Relaxed structures from a DFT study of the etch step *NH + HF(g) → F (on 1 Ga) + *NH-H (HF splitting its H-F bond) on GaN(10-10), with one F on each top Ga and one H on each top N

They can include metastable forms, forms that only their symmetry keeps from distorting, and reference structures, such as a clean host or a free molecule. Many lattices were held, and may come from another functional. Learned potentials proposed many of the starting structures, and made any amorphous part.

A slab (13 F, 48 Ga, 13 H and 48 N atoms), relaxed in r2SCAN+rVV10 with the first 60 atoms held:
122
Lattice="10.8451 0 0 -4.9375 9.0948 0 0 0 27.5" pbc="T T F"
F 1.775 0.061 6
F 4.566 1.577 6
F 7.358 3.093 6
F -0.695 4.609 6
F 2.098 6.124 6
F 4.889 7.641 6
H 8.356 1.256 6.646
H 0.303 2.772 6.646
H 3.095 4.287 6.646
H 5.887 5.803 6.646
H -2.166 7.319 6.646
H 0.626 8.835 6.646
Ga 1.409 0.735 7.594
N 8.537 0.923 7.599
Ga 4.201 2.25 7.594
N 0.484 2.439 7.599
Ga 6.993 3.766 7.594
N 3.276 3.954 7.599
Ga -1.06 5.282 7.594
N 6.068 5.47 7.599
Ga 1.732 6.798 7.594
N -1.985 6.986 7.599
Ga 4.524 8.314 7.594
N 0.807 8.502 7.599
Ga 6.811 0.772 8.478
N 3.098 0.953 8.52
Ga -1.242 2.288 8.478
N 5.89 2.469 8.52
Ga 1.55 3.803 8.478
N -2.163 3.984 8.52
Ga 4.343 5.319 8.478
N 0.629 5.5 8.52
Ga -3.711 6.835 8.478
N 3.421 7.016 8.52
Ga -0.918 8.351 8.478
N -4.632 8.532 8.52
Ga 0 0 10.345
N 7.122 0.199 10.312
Ga 2.792 1.516 10.345
N -0.931 1.714 10.311
Ga 5.585 3.031 10.345
N 1.862 3.23 10.311
Ga -2.469 4.547 10.345
N 4.654 4.746 10.312
Ga 0.324 6.063 10.345
N -3.399 6.262 10.312
Ga 3.116 7.579 10.345
N -0.607 7.778 10.311
Ga 5.423 0 11.237
Ga 8.214 1.516 11.238
Ga 0.162 3.032 11.237
Ga 2.954 4.548 11.237
Ga 5.746 6.063 11.238
Ga -2.307 7.579 11.237
N 1.7 0.198 11.264
N 4.492 1.714 11.264
N 7.284 3.23 11.265
N -0.769 4.745 11.264
N 2.024 6.261 11.264
N 4.816 7.777 11.264
Ga 1.405 0.749 13.107
N 8.497 0.963 13.091
Ga 4.191 2.274 13.105
N 0.458 2.454 13.06
Ga 6.982 3.787 13.103
N 3.264 3.99 13.067
Ga -1.092 5.313 13.086
N 6.066 5.51 13.066
Ga 1.719 6.831 13.09
N -1.994 7.04 13.087
Ga 4.516 8.36 13.092
N 0.789 8.542 13.084
Ga 6.798 0.751 14.046
Ga 9.605 2.278 14
N 5.885 2.473 14.046
Ga 1.545 3.783 13.954
N -2.167 3.996 14.033
Ga 4.359 5.33 13.966
N 0.62 5.492 13.972
Ga -3.697 6.832 14.007
N 3.423 7.043 14.003
Ga -0.885 8.338 14.045
N -4.636 8.541 14.038
N 3.109 0.956 14.055
N 9.907 1.706 15.821
N 1.819 3.239 15.775
N 4.674 4.788 15.781
Ga 0.298 5.997 15.797
N -3.385 6.287 15.834
Ga 3.138 7.603 15.838
Ga 0.001 0.021 15.881
N 7.082 0.201 15.901
Ga 2.746 1.556 15.867
Ga 5.602 3.098 15.858
Ga -2.482 4.579 15.872
N -0.558 7.728 15.868
Ga 2.951 4.555 16.621
N 2.033 6.211 16.604
N -0.757 4.691 16.747
N 1.734 0.163 16.757
Ga 8.227 1.506 16.781
Ga 0.161 3.001 16.756
N 7.306 3.211 16.751
Ga 5.766 6.064 16.754
Ga -2.252 7.569 16.812
N 4.83 7.761 16.763
N 4.306 2.113 16.892
Ga 0.72 8.599 17.055
H 4.524 1.337 17.541
H 3.963 2.786 17.611
H 1.948 6.472 17.598
H 1.566 0.517 17.708
H 7.117 3.555 17.701
H -0.941 5.069 17.685
H 4.62 8.09 17.714
F 4.393 0.009 18.279
F 0.644 2.31 18.321
F 3.202 4.111 18.339
F 6.09 5.305 18.328
F -1.973 6.686 18.334
F 8.707 0.973 18.401
F 1.782 8.001 18.387

A slab (13 F, 48 Ga, 13 H and 48 N atoms), relaxed in r2SCAN+rVV10 with the first 60 atoms held:
122
Lattice="10.8451 0 0 -4.9375 9.0948 0 0 0 27.5" pbc="T T F"
F 1.775 0.061 6
F 4.566 1.577 6
F 7.358 3.093 6
F -0.695 4.609 6
F 2.098 6.124 6
F 4.889 7.641 6
H 8.356 1.256 6.646
H 0.303 2.772 6.646
H 3.095 4.287 6.646
H 5.887 5.803 6.646
H -2.166 7.319 6.646
H 0.626 8.835 6.646
Ga 1.409 0.735 7.594
N 8.537 0.923 7.599
Ga 4.201 2.25 7.594
N 0.484 2.439 7.599
Ga 6.993 3.766 7.594
N 3.276 3.954 7.599
Ga -1.06 5.282 7.594
N 6.068 5.47 7.599
Ga 1.732 6.798 7.594
N -1.985 6.986 7.599
Ga 4.524 8.314 7.594
N 0.807 8.502 7.599
Ga 6.811 0.772 8.478
N 3.098 0.953 8.52
Ga -1.242 2.288 8.478
N 5.89 2.469 8.52
Ga 1.55 3.803 8.478
N -2.163 3.984 8.52
Ga 4.343 5.319 8.478
N 0.629 5.5 8.52
Ga -3.711 6.835 8.478
N 3.421 7.016 8.52
Ga -0.918 8.351 8.478
N -4.632 8.532 8.52
Ga 0 0 10.345
N 7.122 0.199 10.312
Ga 2.792 1.516 10.345
N -0.931 1.714 10.311
Ga 5.585 3.031 10.345
N 1.862 3.23 10.311
Ga -2.469 4.547 10.345
N 4.654 4.746 10.312
Ga 0.324 6.063 10.345
N -3.399 6.262 10.312
Ga 3.116 7.579 10.345
N -0.607 7.778 10.311
Ga 5.423 0 11.237
Ga 8.214 1.516 11.238
Ga 0.162 3.032 11.237
Ga 2.954 4.548 11.237
Ga 5.746 6.063 11.238
Ga -2.307 7.579 11.237
N 1.7 0.198 11.264
N 4.492 1.714 11.264
N 7.284 3.23 11.265
N -0.769 4.745 11.264
N 2.024 6.261 11.264
N 4.816 7.777 11.264
Ga 1.394 0.758 13.101
N 8.52 0.957 13.071
Ga 4.187 2.274 13.101
N 0.463 2.472 13.073
Ga 6.979 3.791 13.101
N 3.257 3.987 13.073
Ga -1.074 5.305 13.099
N 6.047 5.505 13.076
Ga 1.72 6.822 13.099
N -2.008 7.018 13.072
Ga 4.513 8.338 13.101
N 0.789 8.536 13.072
Ga 6.818 0.763 13.99
N 3.093 0.958 14.028
Ga -1.237 2.277 13.995
N 5.886 2.477 14.032
Ga 1.558 3.786 13.993
N 8.677 3.991 14.031
Ga 4.348 5.303 13.998
N 0.628 5.502 14.024
Ga 7.137 6.827 13.997
N 3.421 7.019 14.028
Ga -0.915 8.339 13.989
N -4.636 8.541 14.037
N 7.13 0.203 15.813
N -0.93 1.717 15.824
N 1.865 3.222 15.826
N 4.643 4.74 15.837
N 7.437 6.264 15.824
N -0.615 7.776 15.813
Ga -0.007 0.021 15.879
Ga 2.791 1.52 15.871
Ga 5.579 3.046 15.872
Ga -2.482 4.57 15.865
Ga 0.306 6.085 15.854
Ga 3.11 7.603 15.86
N 4.524 1.674 16.729
Ga 0.164 3.022 16.742
Ga 2.942 4.545 16.733
N -0.756 4.725 16.735
N 2.03 6.246 16.73
Ga 0.504 9.062 16.735
N 1.715 0.17 16.758
Ga 8.225 1.5 16.751
N 7.303 3.205 16.753
Ga 5.752 6.046 16.756
Ga -2.299 7.562 16.754
N 4.829 7.749 16.754
H 1.589 0.503 17.722
H 4.329 1.9 17.713
H 7.12 3.542 17.705
H -0.934 5.059 17.691
H 1.847 6.577 17.686
H 4.639 8.088 17.706
F 8.605 0.806 18.343
F 6.087 5.33 18.349
F -1.931 6.84 18.336
F 0.887 8.371 18.327
F 0.508 2.437 18.382
F 3.149 3.985 18.432
F 3.033 1.563 19.135
H 2.826 2.486 19.09

A slab (13 F, 48 Ga, 13 H and 48 N atoms), relaxed in r2SCAN+rVV10 with the first 60 atoms held:
122
Lattice="10.8451 0 0 -4.9375 9.0948 0 0 0 27.5" pbc="T T F"
F 1.775 0.061 6
F 4.566 1.577 6
F 7.358 3.093 6
F -0.695 4.609 6
F 2.098 6.124 6
F 4.889 7.641 6
H 8.356 1.256 6.646
H 0.303 2.772 6.646
H 3.095 4.287 6.646
H 5.887 5.803 6.646
H -2.166 7.319 6.646
H 0.626 8.835 6.646
Ga 1.409 0.735 7.594
N 8.537 0.923 7.599
Ga 4.201 2.25 7.594
N 0.484 2.439 7.599
Ga 6.993 3.766 7.594
N 3.276 3.954 7.599
Ga -1.06 5.282 7.594
N 6.068 5.47 7.599
Ga 1.732 6.798 7.594
N -1.985 6.986 7.599
Ga 4.524 8.314 7.594
N 0.807 8.502 7.599
Ga 6.811 0.772 8.478
N 3.098 0.953 8.52
Ga -1.242 2.288 8.478
N 5.89 2.469 8.52
Ga 1.55 3.803 8.478
N -2.163 3.984 8.52
Ga 4.343 5.319 8.478
N 0.629 5.5 8.52
Ga -3.711 6.835 8.478
N 3.421 7.016 8.52
Ga -0.918 8.351 8.478
N -4.632 8.532 8.52
Ga 0 0 10.345
N 7.122 0.199 10.312
Ga 2.792 1.516 10.345
N -0.931 1.714 10.311
Ga 5.585 3.031 10.345
N 1.862 3.23 10.311
Ga -2.469 4.547 10.345
N 4.654 4.746 10.312
Ga 0.324 6.063 10.345
N -3.399 6.262 10.312
Ga 3.116 7.579 10.345
N -0.607 7.778 10.311
Ga 5.423 0 11.237
Ga 8.214 1.516 11.238
Ga 0.162 3.032 11.237
Ga 2.954 4.548 11.237
Ga 5.746 6.063 11.238
Ga -2.307 7.579 11.237
N 1.7 0.198 11.264
N 4.492 1.714 11.264
N 7.284 3.23 11.265
N -0.769 4.745 11.264
N 2.024 6.261 11.264
N 4.816 7.777 11.264
Ga 1.397 0.757 13.1
N 8.519 0.957 13.073
Ga 4.186 2.274 13.099
N 0.466 2.471 13.072
Ga 6.98 3.788 13.102
N 3.255 3.987 13.072
Ga -1.072 5.306 13.101
N 6.05 5.503 13.072
Ga 1.718 6.82 13.101
N -2.003 7.02 13.072
Ga 4.51 8.337 13.1
N 0.79 8.535 13.073
Ga 6.819 0.758 13.994
N 3.095 0.957 14.03
Ga -1.234 2.278 13.992
N 5.885 2.471 14.03
Ga 1.555 3.789 13.997
N -2.165 3.99 14.029
Ga 4.348 5.305 13.991
N 0.626 5.505 14.032
Ga -3.703 6.822 13.994
N 3.418 7.021 14.03
Ga -0.911 8.337 13.995
N 6.21 8.535 14.029
N 7.126 0.195 15.827
N 9.915 1.711 15.82
N 1.855 3.228 15.824
N 4.647 4.747 15.819
N -3.396 6.257 15.821
N -0.603 7.777 15.823
Ga -0.005 0.015 15.864
Ga 2.778 1.531 15.865
Ga 5.566 3.051 15.864
Ga -2.474 4.559 15.87
Ga 0.313 6.076 15.871
Ga 3.107 7.589 15.866
N 1.718 0.16 16.741
Ga 8.22 1.507 16.721
N 4.503 1.684 16.75
N 7.287 3.198 16.73
Ga 5.758 6.04 16.744
Ga -2.295 7.555 16.75
N 4.831 7.749 16.748
Ga 0.167 3.009 16.764
Ga 2.961 4.524 16.753
N -0.748 4.714 16.75
N 2.04 6.23 16.753
Ga 0.491 9.077 16.754
H 1.533 0.506 17.691
H 4.319 2.024 17.701
H 7.16 3.52 17.698
H -0.949 5.014 17.712
H 1.856 6.568 17.705
H 4.665 8.061 17.711
F 0.583 2.235 18.318
F 3.328 3.833 18.349
F 8.628 0.912 18.383
F 6.104 5.38 18.354
F -1.907 6.899 18.353
F 0.918 8.419 18.351
F 8.936 3.319 19.11
H 8.988 2.376 19.155

A slab (13 F, 48 Ga, 13 H and 48 N atoms), relaxed in r2SCAN+rVV10 with the first 60 atoms held:
122
Lattice="10.8451 0 0 -4.9375 9.0948 0 0 0 27.5" pbc="T T F"
F 1.775 0.061 6
F 4.566 1.577 6
F 7.358 3.093 6
F -0.695 4.609 6
F 2.098 6.124 6
F 4.889 7.641 6
H 8.356 1.256 6.646
H 0.303 2.772 6.646
H 3.095 4.287 6.646
H 5.887 5.803 6.646
H -2.166 7.319 6.646
H 0.626 8.835 6.646
Ga 1.409 0.735 7.594
N 8.537 0.923 7.599
Ga 4.201 2.25 7.594
N 0.484 2.439 7.599
Ga 6.993 3.766 7.594
N 3.276 3.954 7.599
Ga -1.06 5.282 7.594
N 6.068 5.47 7.599
Ga 1.732 6.798 7.594
N -1.985 6.986 7.599
Ga 4.524 8.314 7.594
N 0.807 8.502 7.599
Ga 6.811 0.772 8.478
N 3.098 0.953 8.52
Ga -1.242 2.288 8.478
N 5.89 2.469 8.52
Ga 1.55 3.803 8.478
N -2.163 3.984 8.52
Ga 4.343 5.319 8.478
N 0.629 5.5 8.52
Ga -3.711 6.835 8.478
N 3.421 7.016 8.52
Ga -0.918 8.351 8.478
N -4.632 8.532 8.52
Ga 0 0 10.345
N 7.122 0.199 10.312
Ga 2.792 1.516 10.345
N -0.931 1.714 10.311
Ga 5.585 3.031 10.345
N 1.862 3.23 10.311
Ga -2.469 4.547 10.345
N 4.654 4.746 10.312
Ga 0.324 6.063 10.345
N -3.399 6.262 10.312
Ga 3.116 7.579 10.345
N -0.607 7.778 10.311
Ga 5.423 0 11.237
Ga 8.214 1.516 11.238
Ga 0.162 3.032 11.237
Ga 2.954 4.548 11.237
Ga 5.746 6.063 11.238
Ga -2.307 7.579 11.237
N 1.7 0.198 11.264
N 4.492 1.714 11.264
N 7.284 3.23 11.265
N -0.769 4.745 11.264
N 2.024 6.261 11.264
N 4.816 7.777 11.264
Ga 1.399 0.752 13.106
N 8.509 0.945 13.064
Ga 4.193 2.261 13.106
N 0.465 2.466 13.066
Ga 6.962 3.797 13.093
N 3.28 3.983 13.058
Ga -1.078 5.311 13.091
N 6.06 5.525 13.09
Ga 1.725 6.839 13.084
N -2.006 7.023 13.084
Ga 4.515 8.332 13.102
N 0.77 8.537 13.086
Ga 6.812 0.754 14.005
Ga 9.591 2.278 13.965
N 5.888 2.473 14.036
Ga 1.575 3.794 13.952
N 8.663 3.994 14.002
Ga 4.355 5.308 13.998
N 0.645 5.5 13.971
Ga -3.684 6.836 14.045
N 3.417 7.022 14.031
Ga -0.922 8.315 14.046
N -4.631 8.538 14.046
N 3.094 0.943 14.055
N 7.098 0.198 15.833
N 9.874 1.719 15.78
N 1.885 3.269 15.773
Ga 8.354 4.538 15.837
N 4.672 4.742 15.818
Ga 0.402 6.048 15.796
Ga 10.785 0.02 15.859
Ga 2.79 1.574 15.867
Ga 5.577 3.037 15.879
N -3.374 6.292 15.897
Ga 3.102 7.607 15.869
N -0.588 7.707 15.87
Ga 0.165 3.035 16.616
N -0.722 4.708 16.601
N 2.072 6.219 16.747
N 4.826 7.745 16.749
Ga 8.21 1.498 16.754
N 4.509 1.666 16.758
N 7.298 3.207 16.763
Ga 2.989 4.526 16.755
Ga 5.754 6.044 16.778
Ga 0.468 9.043 16.811
N 1.473 0.571 16.891
Ga -2.015 7.099 17.056
H -2.937 9.056 17.54
H 1.095 1.224 17.611
H -0.894 4.916 17.596
H 4.304 2.001 17.708
H 7.137 3.562 17.715
H 1.854 6.578 17.685
H 4.64 8.086 17.701
F 8.667 0.81 18.327
F 0.396 2.588 18.336
F 3.299 3.743 18.319
F 1.049 8.328 18.335
F -1.766 8.43 18.285
F 5.93 5.358 18.4
F -2.1 5.877 18.383
